Relaxed structures: GaP/AlAs0.625P0.375 on AlAs0.4375P0.5625(001)

Each layer is strained to the substrate's lattice, and an alloy is one quasirandom cell.

Bulk GaP, strained in its (001) plane (GaP), relaxed in r2SCAN+rVV10:
{"group": "I-4m2", "cell": {"a": 3.926, "c": 5.327}, "sites": [["Ga", "2a", 0, 0, 0], ["P", "2d", 0, 0.5, 0.75]]}

Bulk AlAs0.625P0.375, strained in its (001) plane (AlAs0.625P0.375), relaxed in r2SCAN+rVV10:
{"group": "Pm", "cell": {"a": 7.852, "b": 7.852, "c": 11.244, "beta": 90.0}, "sites": [["Al", "1a", 0.5003, 0, 0.056], ["Al", "1a", 0.506, 0, 0.567], ["Al", "1a", 0.9939, 0, 0.5605], ["Al", "1a", 0.9997, 0, 0.0544], ["Al", "1b", 0.5004, 0.5, 0.571], ["Al", "1b", 0.506, 0.5, 0.0599], ["Al", "1b", 0.9937, 0.5, 0.0583], ["Al", "1b", 0.9998, 0.5, 0.5646], ["Al", "2c", 0.2507, 0.2497, 0.3115], ["Al", "2c", 0.2557, 0.2439, 0.8115], ["Al", "2c", 0.7445, 0.2497, 0.8155], ["Al", "2c", 0.7492, 0.2439, 0.3156], ["As", "1a", 0.2522, 0, 0.4398], ["As", "1b", 0.2515, 0.5, 0.9353], ["As", "1b", 0.2524, 0.5, 0.4397], ["As", "1b", 0.7477, 0.5, 0.4395], ["As", "2c", 0.5019, 0.2481, 0.1854], ["As", "2c", 0.998, 0.2481, 0.1853], ["As", "2c", 0.9982, 0.248, 0.6899], ["P", "1a", 0.2517, 0, 0.9355], ["P", "1a", 0.7477, 0, 0.4397], ["P", "1a", 0.7483, 0, 0.9353], ["P", "1b", 0.7482, 0.5, 0.9351], ["P", "2c", 0.502, 0.2481, 0.6895]]}

A superlattice of the two layers (24 Al, 17 As, 24 Ga and 31 P atoms), relaxed in r2SCAN:
96
Lattice="7.8517 0 0 0 7.8517 0 0 0 32.8529" pbc="T T T"
Ga 0 3.93 0.68
Ga 3.926 3.96 0.654
Ga 0 7.847 0.687
Ga 3.926 7.818 0.662
P 1.969 3.932 1.999
P 5.882 3.932 1.999
P 1.969 7.845 2.003
P 5.883 7.845 2.003
Ga 1.971 1.964 3.326
Ga 5.88 1.964 3.326
Ga 1.964 5.887 3.338
Ga 5.888 5.887 3.338
P 0 1.963 4.649
P 3.926 1.963 4.665
P 0 5.888 4.664
P 3.926 5.888 4.667
Ga 0 0.003 5.987
Ga 3.926 0 5.993
Ga 0 3.923 5.988
Ga 3.926 3.925 5.993
P 1.962 0.001 7.32
P 5.89 0.001 7.32
P 1.962 3.925 7.32
P 5.89 3.925 7.32
Ga 1.962 5.888 8.649
Ga 5.889 5.888 8.649
Ga 1.963 1.963 8.65
Ga 5.889 1.963 8.65
P 0 1.963 9.98
P 3.926 1.963 9.98
P 0 5.888 9.979
P 3.926 5.888 9.981
Ga 0 0 11.307
Ga 3.926 0.001 11.31
Ga 0 3.926 11.31
Ga 3.926 3.924 11.312
P 1.961 0.002 12.637
P 5.89 0.002 12.637
P 1.961 3.924 12.641
P 5.89 3.924 12.641
Ga 1.955 1.961 13.974
Ga 5.896 1.961 13.974
Ga 1.963 5.891 13.965
Ga 5.888 5.891 13.965
P 0 1.959 15.325
P 3.926 1.959 15.305
P 0 5.892 15.305
P 3.926 5.892 15.304
Al 3.926 0 16.64
Al 0 3.937 16.642
Al 3.926 3.925 16.626
Al 0 7.84 16.656
As 1.97 3.935 18.064
As 5.882 3.935 18.064
As 1.97 7.843 18.087
As 5.882 7.843 18.087
Al 1.964 1.974 19.494
Al 5.887 1.974 19.494
Al 2.003 5.877 19.527
Al 5.849 5.877 19.527
As 0 1.985 20.929
As 3.926 1.983 20.928
As 0 5.868 20.923
P 3.926 5.868 20.912
Al 3.926 3.975 22.348
Al 0 7.85 22.321
Al 3.926 7.801 22.271
Al 0 3.93 22.397
P 1.979 3.942 23.72
P 5.873 3.942 23.72
As 1.979 7.837 23.724
As 5.872 7.837 23.724
Al 2.01 2.008 25.085
Al 5.841 2.008 25.085
Al 1.966 5.845 25.13
Al 5.886 5.845 25.13
As 0 1.977 26.474
P 3.926 1.98 26.472
P 0 5.871 26.468
P 3.926 5.873 26.471
Al 3.926 3.928 27.827
Al 0 7.8 27.843
Al 3.926 7.85 27.795
Al 0 3.975 27.874
As 1.979 3.944 29.283
As 5.872 3.944 29.283
As 1.98 7.833 29.259
As 5.872 7.833 29.259
Al 1.964 1.957 30.677
Al 5.888 1.957 30.677
Al 2.021 5.894 30.735
Al 5.831 5.894 30.735
As 0 1.959 32.106
As 3.926 1.959 32.106
As 0 5.893 32.101
P 3.926 5.892 32.133
